Relaxed point defects in Al2O3 (R-3c)

Each is one defect in a periodic cell, named by the atoms that it adds and removes. Nearby atoms may have rearranged, and its site needn't be the most stable one. Unless it was free, the lattice is the bulk crystal's, which may come from another functional.

One O vacancy (Al48O71), relaxed in HSE06:
119
Lattice="0 5.4885 -8.6519 -9.5064 -8.2328 12.9778 2.3766 6.8607 8.6519" pbc="T T T"
Al -0.013 5.488 -6.738
O -0.713 4.236 -5.409
Al -0.013 5.489 -4.077
O 0.732 6.967 -3.252
O -1.646 2.859 -3.248
Al 0 2.743 -2.402
Al -2.377 4.116 -1.921
O -0.728 1.483 -1.081
O -3.294 2.744 -1.082
O -0.728 4.005 -1.082
O -0.92 6.86 -1.083
Al -2.377 1.372 -0.242
Al 0.004 5.487 -0.241
Al 0 2.745 0.239
O -6.404 0.125 1.081
O -1.654 0.11 1.081
O -3.831 1.373 1.081
O -1.646 2.63 1.085
O 0.729 4.224 1.083
O -1.452 5.487 1.081
O 0.73 6.747 1.081
O 0.923 9.607 1.082
Al -4.759 0.002 1.92
Al -2.374 4.116 1.923
Al 0.002 8.232 1.922
Al -2.38 1.371 2.402
Al 0.006 5.485 2.403
O -5.479 -1.261 3.246
O -3.295 0 3.244
O -5.479 1.261 3.243
O -0.713 1.251 3.246
O -3.101 2.854 3.246
O -0.918 4.113 3.245
O -3.101 5.376 3.244
O -0.724 6.972 3.243
O 1.458 8.234 3.243
Al -7.125 -1.369 4.1
Al -2.381 -1.372 4.087
Al -4.753 2.742 4.087
Al 0.006 2.744 4.088
Al -2.374 6.861 4.085
Al -4.759 -0.002 4.569
Al -2.375 4.116 4.566
Al 0.003 8.232 4.565
O -6.402 -2.643 5.41
O -8.591 -1.383 5.41
O -3.831 -1.373 5.408
O -6.403 -0.125 5.408
O -1.654 -0.111 5.408
O -4.026 1.482 5.408
O -1.453 2.741 5.406
O -4.024 4.004 5.407
O 0.729 4.003 5.41
O -1.647 5.6 5.407
O 0.924 6.861 5.407
O -1.646 8.121 5.406
Al -4.752 -2.743 6.249
Al -7.125 1.348 6.248
Al 0.001 5.49 6.248
Al -2.381 1.374 6.252
Al -4.757 2.745 6.73
Al -0.002 2.746 6.732
Al -2.378 6.862 6.729
Al -7.166 -1.445 6.779
O -5.477 -4 7.567
O -5.477 -1.488 7.573
O -7.857 0.1 7.575
O -3.104 0.112 7.572
O -5.674 1.37 7.572
O -3.105 2.633 7.57
O -5.48 4.234 7.569
O -0.729 4.229 7.571
O -3.298 5.492 7.569
O 1.457 5.489 7.571
O -0.727 6.749 7.569
Al -7.166 -4.044 8.361
Al -4.754 -0.002 8.412
Al -2.382 4.118 8.412
Al -4.753 -2.745 8.892
Al -7.127 1.372 8.892
Al -2.376 1.372 8.894
Al -4.75 5.512 8.894
Al -0.003 5.487 8.89
O -8.591 -4.106 9.731
O -6.402 -2.846 9.731
O -4.023 -1.261 9.735
O -6.207 0.002 9.736
O -4.024 1.261 9.734
O -6.4 2.858 9.734
O -1.648 2.857 9.733
O -3.832 4.123 9.731
O -1.65 5.378 9.733
Al -7.129 -1.371 10.576
Al -4.75 2.749 10.573
Al -7.126 -4.12 11.041
Al -4.751 0.001 11.056
Al -2.376 4.119 11.054
O -8.053 -5.489 11.896
O -7.855 -2.635 11.894
O -5.673 -1.372 11.898
O -7.859 -0.114 11.895
O -5.481 1.485 11.898
O -3.296 2.744 11.894
O -5.479 4.006 11.899
O -0.724 4.006 11.895
Al -7.13 1.369 12.735
Al -7.127 -1.378 13.219
Al -4.752 2.742 13.216
O -6.209 -2.75 14.062
O -6.401 0.113 14.057
O -3.83 1.371 14.057
O -6.398 2.637 14.067
Al -4.751 0 14.9
Al -7.125 1.371 15.379
O -7.855 -2.862 16.225
O -5.481 1.273 16.218
Al -7.125 -1.372 17.063
O -6.401 -0.108 18.384
Al -7.126 -1.371 19.707
